Relaxed structures from a DFT study of BH adsorbed on Co(0001)

They can include metastable forms and reference structures, such as a clean host or a free molecule. Learned potentials proposed many of the starting structures, and made any amorphous part.

A slab (BCo64H, net moment 102.7 μB), relaxed in rev-vdW-DF2 with the first 32 atoms held:
66
Lattice="9.913 0 0 -4.9565 8.5849 0 0 0 22.5" pbc="T T F"
Co 0 1.431 6
Co 2.478 1.431 6
Co 4.957 1.431 6
Co 7.435 1.431 6
Co -1.239 3.577 6
Co 1.239 3.577 6
Co 3.717 3.577 6
Co 6.196 3.577 6
Co -2.478 5.723 6
Co 0 5.723 6
Co 2.478 5.723 6
Co 4.957 5.723 6
Co -3.717 7.87 6
Co -1.239 7.87 6
Co 1.239 7.87 6
Co 3.717 7.87 6
Co 1.239 0.715 8.001
Co 3.717 0.715 8.001
Co 6.196 0.715 8.001
Co 8.674 0.715 8.001
Co 0 2.862 8.001
Co 2.478 2.862 8.001
Co 4.957 2.862 8.001
Co 7.435 2.862 8.001
Co -1.239 5.008 8.001
Co 1.239 5.008 8.001
Co 3.717 5.008 8.001
Co 6.196 5.008 8.001
Co -2.478 7.154 8.001
Co 0 7.154 8.001
Co 2.478 7.154 8.001
Co 4.957 7.154 8.001
Co 0.014 1.42 10.028
Co 2.478 1.421 10.03
Co 4.962 1.428 10.038
Co 7.444 1.428 10.038
Co -1.234 3.583 10.029
Co 3.726 3.582 10.03
Co 6.202 3.574 10.038
Co -2.473 5.72 10.05
Co -0.003 5.716 10.03
Co 2.494 5.716 10.028
Co 4.965 5.72 10.049
Co -3.711 7.864 10.049
Co -1.233 7.865 10.038
Co 1.246 7.863 10.038
Co 3.725 7.865 10.039
Co 1.245 3.574 10.056
Co 1.244 0.716 11.991
Co 3.719 0.718 11.976
Co 6.201 0.713 11.977
Co 8.682 0.717 11.975
Co -0.024 2.838 12.008
Co 2.509 2.844 12.007
Co 4.955 2.859 11.976
Co 7.445 2.859 11.976
Co -1.229 5.002 11.992
Co 1.247 5.041 12.008
Co 3.719 5.003 11.991
Co 6.201 4.999 11.985
Co 0.007 7.146 11.976
Co 2.481 7.147 11.975
Co -2.468 7.154 11.985
Co 4.957 7.154 11.985
B 1.239 3.577 13.352
H 1.238 3.579 14.556

A slab (BCo64H, net moment 103 μB), relaxed in rev-vdW-DF2 with the first 32 atoms held:
66
Lattice="9.913 0 0 -4.9565 8.5849 0 0 0 22.5" pbc="T T F"
Co 0 1.431 6
Co 2.478 1.431 6
Co 4.957 1.431 6
Co 7.435 1.431 6
Co -1.239 3.577 6
Co 1.239 3.577 6
Co 3.717 3.577 6
Co 6.196 3.577 6
Co -2.478 5.723 6
Co 0 5.723 6
Co 2.478 5.723 6
Co 4.957 5.723 6
Co -3.717 7.87 6
Co -1.239 7.87 6
Co 1.239 7.87 6
Co 3.717 7.87 6
Co 1.239 0.715 8.001
Co 3.717 0.715 8.001
Co 6.196 0.715 8.001
Co 8.674 0.715 8.001
Co 0 2.862 8.001
Co 2.478 2.862 8.001
Co 4.957 2.862 8.001
Co 7.435 2.862 8.001
Co -1.239 5.008 8.001
Co 1.239 5.008 8.001
Co 3.717 5.008 8.001
Co 6.196 5.008 8.001
Co -2.478 7.154 8.001
Co 0 7.154 8.001
Co 2.478 7.154 8.001
Co 4.957 7.154 8.001
Co 0.004 1.426 10.036
Co 2.483 1.429 10.047
Co 4.96 1.429 10.047
Co 7.441 1.426 10.036
Co -1.234 3.574 10.043
Co 1.24 3.576 10.025
Co 3.721 3.573 10.047
Co 6.206 3.577 10.025
Co -2.474 5.72 10.042
Co 0.005 5.72 10.043
Co 2.484 5.722 10.036
Co 4.96 5.722 10.036
Co -3.715 7.866 10.036
Co -1.234 7.86 10.024
Co 1.246 7.867 10.036
Co 3.723 7.866 10.039
Co 1.246 0.715 11.988
Co 3.718 0.707 12.022
Co 6.193 0.717 11.988
Co 8.677 0.716 11.974
Co 0.013 2.858 11.976
Co 2.48 2.861 12.025
Co 4.962 2.865 12.023
Co 7.428 2.858 11.977
Co -1.235 5.005 11.983
Co 1.249 4.998 11.976
Co 3.721 5.002 11.988
Co 6.193 4.999 11.975
Co -2.472 7.16 11.975
Co 0 7.161 11.977
Co 2.479 7.152 11.973
Co 4.961 7.152 11.975
B 3.723 2.138 13.413
H 3.731 2.131 14.615

A slab (BCo64H, net moment 102.7 μB), relaxed in rev-vdW-DF2 with the first 32 atoms held:
66
Lattice="9.913 0 0 -4.9565 8.5849 0 0 0 22.5" pbc="T T F"
Co 0 1.431 6
Co 2.478 1.431 6
Co 4.957 1.431 6
Co 7.435 1.431 6
Co -1.239 3.577 6
Co 1.239 3.577 6
Co 3.717 3.577 6
Co 6.196 3.577 6
Co -2.478 5.723 6
Co 0 5.723 6
Co 2.478 5.723 6
Co 4.957 5.723 6
Co -3.717 7.87 6
Co -1.239 7.87 6
Co 1.239 7.87 6
Co 3.717 7.87 6
Co 1.239 0.715 8.001
Co 3.717 0.715 8.001
Co 6.196 0.715 8.001
Co 8.674 0.715 8.001
Co 0 2.862 8.001
Co 2.478 2.862 8.001
Co 4.957 2.862 8.001
Co 7.435 2.862 8.001
Co -1.239 5.008 8.001
Co 1.239 5.008 8.001
Co 3.717 5.008 8.001
Co 6.196 5.008 8.001
Co -2.478 7.154 8.001
Co 0 7.154 8.001
Co 2.478 7.154 8.001
Co 4.957 7.154 8.001
Co 0.005 1.428 10.038
Co 2.488 1.428 10.039
Co 4.971 1.42 10.029
Co 7.434 1.421 10.03
Co -1.231 3.582 10.03
Co 1.246 3.574 10.039
Co 3.722 3.583 10.03
Co -2.462 5.716 10.029
Co 0.008 5.72 10.049
Co 4.954 5.716 10.03
Co -3.71 7.863 10.039
Co -1.232 7.865 10.039
Co 1.246 7.864 10.049
Co 3.724 7.865 10.039
Co 6.202 3.574 10.056
Co 2.484 5.72 10.051
Co 1.244 0.712 11.977
Co 3.725 0.717 11.975
Co 6.201 0.716 11.992
Co 8.675 0.718 11.976
Co 4.932 2.838 12.008
Co 7.465 2.844 12.008
Co -0.001 2.859 11.976
Co 2.488 2.859 11.977
Co -1.237 5.003 11.992
Co 1.245 4.999 11.986
Co 3.727 5.002 11.993
Co 6.204 5.041 12.009
Co -2.476 7.147 11.976
Co 4.964 7.146 11.977
Co 0 7.154 11.985
Co 2.488 7.154 11.986
B 6.193 3.577 13.352
H 6.19 3.577 14.556
